Relaxed surfaces of Sn2P2RbCs (P3m1)

Miller indices refer to the conventional cell with roughly a = 4.1 Å, c = 13.7 Å. A slab's termination, or an adsorbate's site, needn't be the most stable one. Unless it was free, the lattice is the bulk crystal's, which may come from another functional.

A (0001) slab (2 Cs, 4 P, 2 Rb and 4 Sn atoms), relaxed in r2SCAN with the first 4 atoms held:
12
Lattice="4.0712 0 0 0 7.0515 0 0 0 30.0372" pbc="T T F"
P 0 2.35 12.65
P 2.036 5.876 12.65
Rb 2.036 1.175 15.023
Rb 0 4.701 15.023
Cs 2.036 5.975 8.6
Sn 2.036 3.485 11.373
Sn 0 0.029 11.463
Sn 0 7.01 17.947
Sn 2.036 3.579 17.998
P 2.036 1.16 19.122
P 0 4.733 19.257
Cs 0 2.263 21.475

A (11-20) slab (5 Cs, 10 P, 5 Rb and 10 Sn atoms), relaxed in r2SCAN:
30
Lattice="7.0515 0 0 0 13.6572 0 0 0 24.5224" pbc="T T F"
Cs 2.544 10.072 7.426
Rb 4.608 3.726 7.656
Sn 0.081 7.136 7.967
P 4.686 7.296 8.106
P 2.328 1.391 8.23
Sn 0.488 13.518 8.813
Cs 5.698 10.327 9.981
P 5.801 1.344 10.149
Rb 1.095 3.768 10.144
Sn 3.466 0.056 10.179
P 1.175 7.866 10.192
Sn 3.541 6.662 10.315
Sn 6.967 0.1 12.261
P 2.304 1.27 12.261
Rb 4.622 3.629 12.261
Sn 6.993 6.767 12.261
P 4.671 8.023 12.261
Cs 2.175 10.564 12.261
Sn 3.541 6.662 14.207
Sn 3.466 0.056 14.343
P 1.175 7.866 14.33
P 5.801 1.344 14.373
Rb 1.095 3.768 14.379
Cs 5.698 10.327 14.541
Sn 0.488 13.518 15.71
P 2.328 1.391 16.292
P 4.686 7.296 16.416
Sn 0.081 7.136 16.556
Rb 4.608 3.726 16.867
Cs 2.544 10.072 17.096

A (0001) slab (1 Cs, 2 P, 1 Rb and 2 Sn atoms), relaxed in r2SCAN with the first 3 atoms held:
6
Lattice="4.0712 0 0 -2.0356 3.5257 0 0 0 27.0044" pbc="T T F"
Cs 0 2.35 11.981
Sn 0 0 15.201
P 0 2.35 16.441
Sn 0 0 8.264
P 2.036 1.175 9.503
Rb 2.036 1.175 18.733

A (10-10) slab (4 Cs, 8 P, 4 Rb and 8 Sn atoms), relaxed in r2SCAN with the first 10 atoms held:
24
Lattice="4.0712 0 0 0 13.6572 0 0 0 30.483" pbc="T T F"
P 0 1.24 12.891
Cs 0 10.437 12.891
Rb 2.036 3.613 14.066
P 2.036 7.884 14.066
Sn 0 0 15.241
Sn 0 6.646 15.241
P 2.036 1.24 16.417
Cs 2.036 10.437 16.417
Rb 0 3.613 17.592
P 0 7.884 17.592
Cs 2.036 9.791 8.787
Sn 0 13.361 9.013
P 2.036 1.276 9.419
Rb 0 3.879 10.186
P 0 7.702 10.488
Sn 2.036 6.684 11.714
Sn 2.036 13.616 11.775
Sn 2.036 6.616 18.716
Sn 2.036 0.04 18.765
P 0 1.06 19.989
Cs 0 10.879 20.557
P 2.036 8.007 21.025
Rb 2.036 3.165 21.429
Sn 0 6.47 21.516

A (01-11) slab (10 Cs, 20 P, 10 Rb and 20 Sn atoms), relaxed in r2SCAN with the first 30 atoms held:
60
Lattice="8.1424 0 0 -2.0356 14.105 0 0 0 33.4491" pbc="T T F"
Sn 2.036 0.881 13.075
Sn 6.107 0.881 13.075
P 2.036 9.102 13.38
P 6.107 9.102 13.38
P 0 2.376 13.903
P 4.071 2.376 13.903
Rb 2.036 4.967 14.448
Rb 6.107 4.967 14.448
Sn 0 8.197 14.827
Sn 4.071 8.197 14.827
Cs 2.036 12.162 15.018
Cs 6.107 12.162 15.018
Sn 0 1.762 16.489
Sn 4.071 1.762 16.489
P 0 9.984 16.794
P 4.071 9.984 16.794
P 2.036 3.257 17.317
P 6.107 3.257 17.317
Rb 0 5.848 17.861
Rb 4.071 5.848 17.861
Sn 2.036 9.079 18.241
Sn 6.107 9.079 18.241
Cs 0 13.044 18.431
Cs 4.071 13.044 18.431
Sn 2.036 2.644 19.903
Sn 6.107 2.644 19.903
P 2.036 10.865 20.208
P 6.107 10.865 20.208
P 0 4.138 20.73
P 4.071 4.138 20.73
Cs 2.036 7.767 7.421
P -0.02 7.631 9.993
P 4.091 7.634 9.993
Sn 0.004 0.021 10.391
Sn 4.066 0.013 10.389
P 2.037 1.626 10.482
P 6.104 1.614 10.482
Rb -0.013 4.182 10.752
Rb 4.083 4.185 10.753
Cs -0.021 10.848 11.134
Cs 4.092 10.853 11.135
Sn 6.106 7.187 11.546
Sn 2.036 7.264 11.491
Rb 2.036 6.671 21.301
Rb 6.106 6.678 21.294
Sn 0.001 9.845 21.529
Sn 4.07 9.854 21.533
Cs -2.016 14.031 22.247
Cs 2.017 14.032 22.244
Sn 0.006 3.782 23.388
Sn 4.065 3.78 23.388
P 0 11.284 23.725
P 4.072 11.305 23.718
P 2.036 5.14 24.23
P 6.106 5.2 24.23
Rb 0.012 7.686 24.986
Rb 4.059 7.693 24.975
Sn 2.038 11.222 25.28
Sn 6.105 11.21 25.28
Cs 6.105 2.376 26.239

A (0001) slab (3 Cs, 6 P, 3 Rb and 6 Sn atoms), relaxed in r2SCAN with the first 6 atoms held:
18
Lattice="7.0515 0 0 3.5257 6.1068 0 0 0 30.0372" pbc="T T F"
P 2.35 0 12.65
P 5.876 2.036 12.65
P 2.35 4.071 12.65
Rb 4.701 0 15.023
Rb 1.175 2.036 15.023
Rb 4.701 4.071 15.023
Cs 2.35 4.071 8.588
Sn 0.021 0.037 11.402
Sn 3.547 1.999 11.402
Sn 7.009 4.071 11.402
Sn 0.01 0.017 18.112
Sn 3.536 2.018 18.112
Sn 7.032 4.071 18.112
P 1.194 2.068 19.354
P 4.664 4.071 19.354
P 8.245 6.075 19.354
Cs 2.35 0 21.67
Cs 5.876 2.036 21.67
